Relaxed structures from a DFT study of one N atom on free-standing graphene with a single C vacancy

They can include metastable forms, forms that only their symmetry keeps from distorting, and reference structures, such as a clean host or a free molecule. Many lattices were held, and may come from another functional. Learned potentials proposed many of the starting structures, and made any amorphous part.

A sheet (71 C and 1 N atoms, net moment 1 μB), relaxed in r2SCAN+rVV10:
72
Lattice="14.7365 0 0 -7.3683 12.7622 0 0 0 14" pbc="T T F"
C 9.767 1.43 5.94
C 8.544 2.136 5.946
C 10.983 2.151 5.947
C 9.801 0.013 5.95
C 12.264 0.054 5.979
C 7.323 1.418 5.968
C 12.184 1.459 5.967
C 6.095 2.124 5.984
C 13.439 2.096 6.009
C 1.151 3.446 6.034
C -1.27 3.519 6.001
C 3.637 3.521 5.991
C 6.095 3.545 5.962
C 8.547 3.556 5.958
C 11 3.565 5.965
C -0.04 4.209 6.01
C 2.395 4.198 6.008
C 4.865 4.25 5.967
C 12.243 4.242 5.988
C 7.323 4.265 5.965
C 9.778 4.271 5.976
C -0.02 5.643 6.006
C 2.423 5.639 5.99
C -2.477 5.656 6.019
C 4.881 5.677 5.97
C 7.331 5.688 5.998
C 9.792 5.683 6.031
C -1.241 6.359 6.028
C 1.206 6.36 6
C 3.657 6.382 5.978
C 6.11 6.404 5.99
C 1.222 7.787 6.002
C 3.683 7.822 5.983
C 6.127 7.834 6.02
C -0.003 8.493 6.04
C 2.452 8.515 5.985
C 4.919 8.568 6.004
C -0.002 9.916 6.042
C 2.46 9.936 5.975
C 4.95 10.017 6.013
C 1.225 10.635 5.99
C 3.693 10.668 5.974
C 1.212 12.054 5.973
C 3.673 12.08 5.963
C 6.18 12.271 6.048
C -0.022 12.758 5.993
C -0.18 1.259 6.07
C 4.87 1.402 6.051
C 1.1 1.974 6.104
C 3.631 2.1 6.051
C 8.563 6.401 6.059
C 11.035 6.367 6.056
C -3.683 7.777 6.145
C -1.229 7.778 6.068
C 7.352 8.554 6.128
C -1.228 10.62 6.113
C 6.213 10.793 6.091
C -1.237 12.04 6.072
C -2.466 12.747 6.127
C 2.407 1.373 6.192
C 8.577 7.81 6.162
C -2.455 8.487 6.153
C 9.833 8.48 6.248
C -2.449 9.902 6.222
C 7.367 9.974 6.238
C -3.671 12.034 6.329
C -3.673 10.597 6.392
C 2.512 0.016 6.464
C -4.874 9.86 6.467
C 8.616 10.552 6.671
C -5.891 11.959 7
N -6.259 11.397 8.06

A sheet (71 C and 1 N atoms), relaxed in r2SCAN+rVV10:
72
Lattice="14.7365 0 0 -7.3683 12.7622 0 0 0 14" pbc="T T F"
C 2.441 0.003 0.002
C 4.905 0 0.001
C 7.367 0 0.001
C 9.828 -0.001 0.002
C 12.292 0.002 0.002
N 14.735 0 0.001
C -0.001 1.408 0.002
C 2.457 1.419 0.002
C 4.91 1.416 0.002
C 7.368 1.416 0.001
C 9.825 1.416 0.002
C 12.277 1.419 0.002
C 1.221 2.115 0.002
C 3.679 2.124 0.002
C 6.137 2.126 0.002
C 8.597 2.126 0.002
C 11.056 2.125 0.002
C 13.512 2.115 0.002
C -1.222 3.538 0.002
C 1.22 3.538 0.002
C 3.68 3.546 0.002
C 6.138 3.545 0.002
C 8.596 3.545 0.002
C 11.054 3.545 0.002
C -2.454 4.25 0.002
C -0.001 4.251 0.002
C 2.452 4.25 0.002
C 4.908 4.254 0.002
C 7.367 4.254 0.002
C 9.825 4.253 0.002
C -2.455 5.67 0.002
C -0.001 5.672 0.002
C 2.453 5.67 0.002
C 4.909 5.673 0.002
C 7.367 5.673 0.002
C 9.825 5.673 0.002
C -3.685 6.381 0.002
C -1.229 6.381 0.001
C 1.226 6.381 0.002
C 3.683 6.381 0.002
C 6.138 6.384 0.002
C 8.595 6.384 0.002
C -3.686 7.802 0.002
C -1.229 7.799 0.001
C 1.227 7.799 0.001
C 3.684 7.802 0.002
C 6.137 7.801 0.002
C 8.596 7.801 0.002
C -4.916 8.513 0.002
C -2.458 8.51 0.001
C -0.001 8.508 0.001
C 2.455 8.509 0.002
C 4.913 8.513 0.002
C 7.367 8.513 0.002
C -4.916 9.935 0.002
C -2.458 9.927 0.001
C -0.001 9.926 0.001
C 2.455 9.926 0.002
C 4.914 9.935 0.002
C 7.367 9.924 0.002
C -3.688 10.637 0.002
C -1.231 10.636 0.001
C 1.228 10.635 0.001
C 3.686 10.637 0.002
C 6.146 10.646 0.002
C 8.586 10.646 0.002
C -6.152 12.059 0.002
C -3.694 12.051 0.002
C -1.232 12.053 0.001
C 1.23 12.053 0.001
C 3.692 12.051 0.002
C 6.147 12.058 0.002
